Relaxed structures from a DFT study of PF2 adsorbed on Si-terminated MnP-type RhSi(011) (axes b < a < c)

They can include metastable forms and reference structures, such as a clean host or a free molecule. Learned potentials proposed many of the starting structures, and made any amorphous part.

A slab (F2PRh48Si48), relaxed in rev-vdW-DF2 with the first 48 atoms held:
99
Lattice="13.2151 0 0 -5.5688 11.9845 0 0 0 22.5" pbc="T T F"
Si 12.645 1.027 6
Si 5.431 1.414 6
Si 7.949 4.023 6
Si 0.735 4.41 6
Si 3.253 7.019 6
Si 9.255 7.406 6
Si -1.443 10.016 6
Si 4.559 10.403 6
Rh 10.353 0.718 6.726
Rh 1.421 2.201 6.726
Rh 5.657 3.714 6.726
Rh 9.94 5.197 6.726
Rh 0.961 6.71 6.726
Rh 5.244 8.194 6.726
Rh -3.735 9.707 6.726
Rh 0.548 11.19 6.726
Rh 3.475 0.243 6.992
Rh 7.711 1.756 6.992
Rh -1.221 3.239 6.992
Rh 3.015 4.752 6.992
Rh 7.298 6.235 6.992
Rh -1.681 7.748 6.992
Rh 2.602 9.231 6.992
Rh 6.838 10.744 6.992
Si 3.701 2.543 7.718
Si 9.702 2.93 7.718
Si -0.995 5.539 7.718
Si 5.006 5.926 7.718
Si 7.524 8.535 7.718
Si 0.31 8.922 7.718
Si 2.828 11.531 7.718
Si -4.386 11.918 7.718
Si 0.161 2.173 8.795
Si 6.162 2.559 8.795
Si 8.68 5.169 8.795
Si 1.466 5.556 8.795
Si 3.984 8.165 8.795
Si -3.23 8.552 8.795
Si -0.712 11.161 8.795
Si 5.289 11.548 8.795
Rh 6.848 0.35 9.521
Rh 11.084 1.863 9.521
Rh 2.152 3.346 9.521
Rh 6.388 4.859 9.521
Rh -2.544 6.343 9.521
Rh 1.692 7.856 9.521
Rh 5.975 9.339 9.521
Rh -3.004 10.852 9.521
Rh 4.224 1.407 9.749
Rh -0.474 4.388 9.733
Rh 3.752 5.913 9.732
Rh 8.044 7.391 9.74
Rh -0.948 8.917 9.738
Rh 3.347 10.385 9.726
Rh 7.573 11.913 9.74
Rh 8.437 2.897 9.8
Si 9.143 0.692 10.483
Si 1.932 1.081 10.506
Si 4.442 3.701 10.504
Si 10.463 4.082 10.486
Si -0.268 6.699 10.481
Si 5.753 7.082 10.488
Si 8.249 9.704 10.49
Si 1.062 10.067 10.463
Si 5.609 0.47 11.61
Si 7.018 3.836 11.631
Si 11.715 0.826 11.665
Si 0.94 3.462 11.664
Si 9.442 6.478 11.666
Si 2.323 6.773 11.656
Si 4.754 9.491 11.66
Si -2.393 9.807 11.662
Rh 2.456 9.147 12.244
Rh 3.329 0.185 12.301
Rh -1.36 3.185 12.29
Rh 3.043 4.569 12.268
Rh 7.142 6.179 12.291
Rh -1.674 7.59 12.267
Rh 6.836 10.605 12.284
Rh 0.729 1.182 12.534
Rh 9.242 4.172 12.491
Rh 0.329 5.638 12.502
Rh 4.543 7.185 12.506
Rh 8.836 8.654 12.513
Rh -0.151 10.158 12.48
Rh 4.119 11.679 12.533
Rh 7.627 1.632 12.558
Rh 5.035 2.642 12.74
Si -1.98 5.364 13.039
Si 0.556 7.94 13.035
Si 6.535 8.367 13.047
Si 1.849 11.27 13.012
Si 9.984 1.983 13.085
Si 2.706 2.355 13.11
Si 5.235 5.006 13.057
Si -4.142 10.952 13.076
P 6.392 2.017 14.398
F 6.202 0.811 15.438
F 7.01 3.044 15.452

A slab (F2PRh48Si48), relaxed in rev-vdW-DF2 with the first 48 atoms held:
99
Lattice="13.2151 0 0 -5.5688 11.9845 0 0 0 22.5" pbc="T T F"
Si 12.645 1.027 6
Si 5.431 1.414 6
Si 7.949 4.023 6
Si 0.735 4.41 6
Si 3.253 7.019 6
Si 9.255 7.406 6
Si -1.443 10.016 6
Si 4.559 10.403 6
Rh 10.353 0.718 6.726
Rh 1.421 2.201 6.726
Rh 5.657 3.714 6.726
Rh 9.94 5.197 6.726
Rh 0.961 6.71 6.726
Rh 5.244 8.194 6.726
Rh -3.735 9.707 6.726
Rh 0.548 11.19 6.726
Rh 3.475 0.243 6.992
Rh 7.711 1.756 6.992
Rh -1.221 3.239 6.992
Rh 3.015 4.752 6.992
Rh 7.298 6.235 6.992
Rh -1.681 7.748 6.992
Rh 2.602 9.231 6.992
Rh 6.838 10.744 6.992
Si 3.701 2.543 7.718
Si 9.702 2.93 7.718
Si -0.995 5.539 7.718
Si 5.006 5.926 7.718
Si 7.524 8.535 7.718
Si 0.31 8.922 7.718
Si 2.828 11.531 7.718
Si -4.386 11.918 7.718
Si 0.161 2.173 8.795
Si 6.162 2.559 8.795
Si 8.68 5.169 8.795
Si 1.466 5.556 8.795
Si 3.984 8.165 8.795
Si -3.23 8.552 8.795
Si -0.712 11.161 8.795
Si 5.289 11.548 8.795
Rh 6.848 0.35 9.521
Rh 11.084 1.863 9.521
Rh 2.152 3.346 9.521
Rh 6.388 4.859 9.521
Rh -2.544 6.343 9.521
Rh 1.692 7.856 9.521
Rh 5.975 9.339 9.521
Rh -3.004 10.852 9.521
Rh 4.226 1.399 9.738
Rh 8.44 2.921 9.733
Rh -0.465 4.404 9.746
Rh 3.755 5.919 9.74
Rh 8.041 7.389 9.739
Rh -0.955 8.909 9.732
Rh 3.352 10.384 9.696
Rh 7.569 11.907 9.739
Si 9.12 0.706 10.478
Si 1.935 1.079 10.483
Si 4.429 3.701 10.494
Si 10.445 4.086 10.484
Si -0.294 6.723 10.501
Si 5.733 7.088 10.511
Si 8.257 9.694 10.491
Si 1.037 10.087 10.474
Si 2.293 6.769 11.572
Si 4.775 9.447 11.637
Si 5.625 0.433 11.683
Si 11.713 0.8 11.668
Si 0.926 3.439 11.659
Si 7.001 3.796 11.67
Si 9.445 6.474 11.675
Si -2.352 9.76 11.691
Rh 2.502 9.168 12.141
Rh 3.329 0.158 12.262
Rh 7.708 1.572 12.262
Rh -1.384 3.174 12.267
Rh 3.013 4.569 12.271
Rh 7.082 6.199 12.258
Rh -1.655 7.556 12.327
Rh 6.836 10.565 12.277
Rh 0.725 1.16 12.504
Rh 5.019 2.638 12.513
Rh 9.223 4.179 12.5
Rh 0.344 5.618 12.454
Rh 8.827 8.631 12.514
Rh -0.115 10.095 12.527
Rh 4.151 11.63 12.489
Rh 4.423 7.16 12.797
Si 9.932 1.956 13.031
Si -4.14 10.932 13.04
Si 1.855 11.297 13.05
Si 2.717 2.336 13.063
Si 5.228 4.944 13.087
Si -1.972 5.341 13.058
Si 6.508 8.35 13.104
Si 0.672 7.883 13.263
P 2.728 7.554 14.389
F 3.031 8.784 15.381
F 2.748 6.435 15.556

A slab (F2PRh48Si48), relaxed in rev-vdW-DF2 with the first 48 atoms held:
99
Lattice="13.2151 0 0 -5.5688 11.9845 0 0 0 22.5" pbc="T T F"
Si 12.645 1.027 6
Si 5.431 1.414 6
Si 7.949 4.023 6
Si 0.735 4.41 6
Si 3.253 7.019 6
Si 9.255 7.406 6
Si -1.443 10.016 6
Si 4.559 10.403 6
Rh 10.353 0.718 6.726
Rh 1.421 2.201 6.726
Rh 5.657 3.714 6.726
Rh 9.94 5.197 6.726
Rh 0.961 6.71 6.726
Rh 5.244 8.194 6.726
Rh -3.735 9.707 6.726
Rh 0.548 11.19 6.726
Rh 3.475 0.243 6.992
Rh 7.711 1.756 6.992
Rh -1.221 3.239 6.992
Rh 3.015 4.752 6.992
Rh 7.298 6.235 6.992
Rh -1.681 7.748 6.992
Rh 2.602 9.231 6.992
Rh 6.838 10.744 6.992
Si 3.701 2.543 7.718
Si 9.702 2.93 7.718
Si -0.995 5.539 7.718
Si 5.006 5.926 7.718
Si 7.524 8.535 7.718
Si 0.31 8.922 7.718
Si 2.828 11.531 7.718
Si -4.386 11.918 7.718
Si 0.161 2.173 8.795
Si 6.162 2.559 8.795
Si 8.68 5.169 8.795
Si 1.466 5.556 8.795
Si 3.984 8.165 8.795
Si -3.23 8.552 8.795
Si -0.712 11.161 8.795
Si 5.289 11.548 8.795
Rh 6.848 0.35 9.521
Rh 11.084 1.863 9.521
Rh 2.152 3.346 9.521
Rh 6.388 4.859 9.521
Rh -2.544 6.343 9.521
Rh 1.692 7.856 9.521
Rh 5.975 9.339 9.521
Rh -3.004 10.852 9.521
Rh 4.232 1.398 9.734
Rh -0.472 4.389 9.731
Rh 3.748 5.916 9.735
Rh 8.047 7.389 9.738
Rh -0.942 8.921 9.743
Rh 3.35 10.38 9.723
Rh 7.569 11.907 9.735
Rh 8.439 2.908 9.779
Si 9.119 0.692 10.49
Si 1.937 1.081 10.476
Si 4.433 3.705 10.473
Si 10.462 4.079 10.475
Si -0.263 6.7 10.482
Si 5.757 7.075 10.489
Si 8.248 9.698 10.485
Si 1.078 10.066 10.487
Si 5.66 0.414 11.647
Si 7.015 3.837 11.644
Si 11.7 0.787 11.657
Si 0.931 3.454 11.659
Si 9.446 6.468 11.669
Si 2.32 6.774 11.665
Si 4.738 9.466 11.661
Si -2.388 9.778 11.661
Rh 3.332 0.163 12.252
Rh -1.366 3.155 12.261
Rh 3.026 4.564 12.259
Rh 7.151 6.172 12.285
Rh -1.67 7.572 12.268
Rh 2.448 9.116 12.271
Rh 6.828 10.579 12.269
Rh 7.647 1.653 12.392
Rh 0.724 1.162 12.492
Rh 5.023 2.639 12.494
Rh 9.252 4.159 12.487
Rh 0.326 5.624 12.498
Rh 4.55 7.157 12.505
Rh 8.836 8.642 12.507
Rh -0.155 10.136 12.478
Rh 4.087 11.639 12.506
Si 2.724 2.332 13.036
Si 5.244 4.951 13.048
Si -1.977 5.339 13.032
Si 6.531 8.348 13.049
Si -4.143 10.943 13.044
Si 9.984 1.944 13.05
Si 0.557 7.92 13.065
Si 1.845 11.162 13.301
P 7.114 1.055 14.481
F 5.785 1.454 15.278
F 8.135 1.419 15.655

A slab (F2PRh48Si48), relaxed in rev-vdW-DF2 with the first 48 atoms held:
99
Lattice="13.2151 0 0 -5.5688 11.9845 0 0 0 22.5" pbc="T T F"
Si 12.645 1.027 6
Si 5.431 1.414 6
Si 7.949 4.023 6
Si 0.735 4.41 6
Si 3.253 7.019 6
Si 9.255 7.406 6
Si -1.443 10.016 6
Si 4.559 10.403 6
Rh 10.353 0.718 6.726
Rh 1.421 2.201 6.726
Rh 5.657 3.714 6.726
Rh 9.94 5.197 6.726
Rh 0.961 6.71 6.726
Rh 5.244 8.194 6.726
Rh -3.735 9.707 6.726
Rh 0.548 11.19 6.726
Rh 3.475 0.243 6.992
Rh 7.711 1.756 6.992
Rh -1.221 3.239 6.992
Rh 3.015 4.752 6.992
Rh 7.298 6.235 6.992
Rh -1.681 7.748 6.992
Rh 2.602 9.231 6.992
Rh 6.838 10.744 6.992
Si 3.701 2.543 7.718
Si 9.702 2.93 7.718
Si -0.995 5.539 7.718
Si 5.006 5.926 7.718
Si 7.524 8.535 7.718
Si 0.31 8.922 7.718
Si 2.828 11.531 7.718
Si -4.386 11.918 7.718
Si 0.161 2.173 8.795
Si 6.162 2.559 8.795
Si 8.68 5.169 8.795
Si 1.466 5.556 8.795
Si 3.984 8.165 8.795
Si -3.23 8.552 8.795
Si -0.712 11.161 8.795
Si 5.289 11.548 8.795
Rh 6.848 0.35 9.521
Rh 11.084 1.863 9.521
Rh 2.152 3.346 9.521
Rh 6.388 4.859 9.521
Rh -2.544 6.343 9.521
Rh 1.692 7.856 9.521
Rh 5.975 9.339 9.521
Rh -3.004 10.852 9.521
Rh 8.437 2.917 9.725
Rh -0.475 4.39 9.732
Rh 3.746 5.929 9.723
Rh 8.044 7.386 9.733
Rh -0.951 8.913 9.733
Rh 3.349 10.384 9.73
Rh 7.572 11.908 9.734
Rh 4.248 1.426 9.79
Si 9.127 0.706 10.479
Si 1.936 1.073 10.506
Si 4.43 3.746 10.478
Si 10.441 4.08 10.477
Si -0.268 6.698 10.477
Si 5.756 7.073 10.489
Si 8.251 9.696 10.482
Si 1.059 10.058 10.477
Si 5.599 0.375 11.651
Si 11.705 0.792 11.662
Si 0.922 3.447 11.66
Si 6.959 3.815 11.654
Si 9.43 6.456 11.662
Si 2.314 6.756 11.657
Si 4.747 9.452 11.662
Si -2.392 9.784 11.669
Rh 7.695 1.562 12.237
Rh 3.047 4.543 12.249
Rh 2.442 9.14 12.249
Rh 3.292 0.139 12.325
Rh -1.392 3.165 12.255
Rh 7.131 6.163 12.27
Rh -1.681 7.563 12.258
Rh 6.834 10.568 12.263
Rh 0.707 1.168 12.515
Rh 5.013 2.489 12.486
Rh 9.214 4.162 12.49
Rh 0.319 5.615 12.492
Rh 4.525 7.171 12.491
Rh 8.828 8.624 12.496
Rh -0.158 10.124 12.507
Rh 4.14 11.625 12.505
Si 9.921 1.953 13.019
Si -1.995 5.335 13.037
Si 0.554 7.913 13.042
Si 1.851 11.301 13.044
Si 2.692 2.345 13.082
Si 6.528 8.332 13.062
Si -4.162 10.921 13.062
Si 5.221 5.038 13.238
P 5.546 3.224 14.542
F 6.92 2.996 15.325
F 4.571 2.967 15.784
